Relaxed point defects in AgAlMgZnTe4 (I-4)

Each is one defect in a periodic cell, named by the atoms that it adds and removes. Nearby atoms may have rearranged, and its site needn't be the most stable one. Unless it was free, the lattice is the bulk crystal's, which may come from another functional.

One Te vacancy (Ag8Al8Mg8Te31Zn8), relaxed in r2SCAN:
63
Lattice="-12.7035 0 0 0 -12.7035 0 19.0552 19.0552 12.2596" pbc="T T T"
Ag -6.431 -6.438 0.022
Al -3.161 -3.151 0.018
Al -9.874 -9.672 0.082
Ag -11.79 -11.325 0.418
Te -1.655 -1.514 1.403
Te -8.227 -8.082 1.485
Te -1.69 -7.954 1.505
Te -4.622 -4.798 1.491
Te 1.726 -4.753 1.518
Te -7.991 -1.607 1.491
Te -4.608 1.61 1.524
Mg 0.228 3.043 2.665
Mg -0.091 -3.199 2.958
Zn -3.111 -0.03 3.022
Mg -6.387 3.166 3
Zn -3.164 -6.379 3.066
Zn 3.181 -6.383 3.051
Mg -6.278 -3.204 3.071
Zn 3.503 -0.448 3.443
Te -1.434 1.5 4.442
Te 1.547 4.815 4.503
Te -1.573 -4.914 4.605
Te 4.779 -4.904 4.578
Te 1.496 -1.536 4.608
Te -4.747 -1.417 4.612
Te -4.803 4.867 4.571
Te 4.774 1.461 4.654
Ag -3.115 3.122 6.01
Al 0 0.048 6.114
Al 0.006 6.287 6.094
Al 6.36 6.354 6.116
Ag 3.152 9.472 6.141
Ag 9.523 9.517 6.129
Al 6.396 0.021 6.186
Ag 3.141 3.224 6.156
Te 11.226 4.744 7.628
Te 4.881 11.121 7.634
Te 11.251 11.152 7.624
Te 1.46 1.578 7.67
Te 7.836 1.656 7.67
Te 4.903 4.794 7.658
Te 1.441 7.869 7.68
Te 7.803 7.922 7.654
Zn 12.696 3.191 9.204
Mg 9.516 6.316 9.207
Zn 6.327 9.534 9.207
Zn 12.646 9.502 9.206
Mg 3.184 12.699 9.21
Mg 9.553 12.743 9.179
Zn 6.405 3.298 9.283
Mg 3.238 6.371 9.269
Te 14.298 4.645 10.742
Te 7.941 11.036 10.667
Te 14.295 10.953 10.726
Te 4.754 14.466 10.712
Te 10.979 8.105 10.769
Te 11.094 14.452 10.767
Te 7.885 4.823 10.93
Te 4.888 8.031 10.878
Ag 12.716 6.456 12.19
Al 15.908 9.529 12.248
Ag 6.345 12.723 12.215
Al 9.483 15.919 12.256
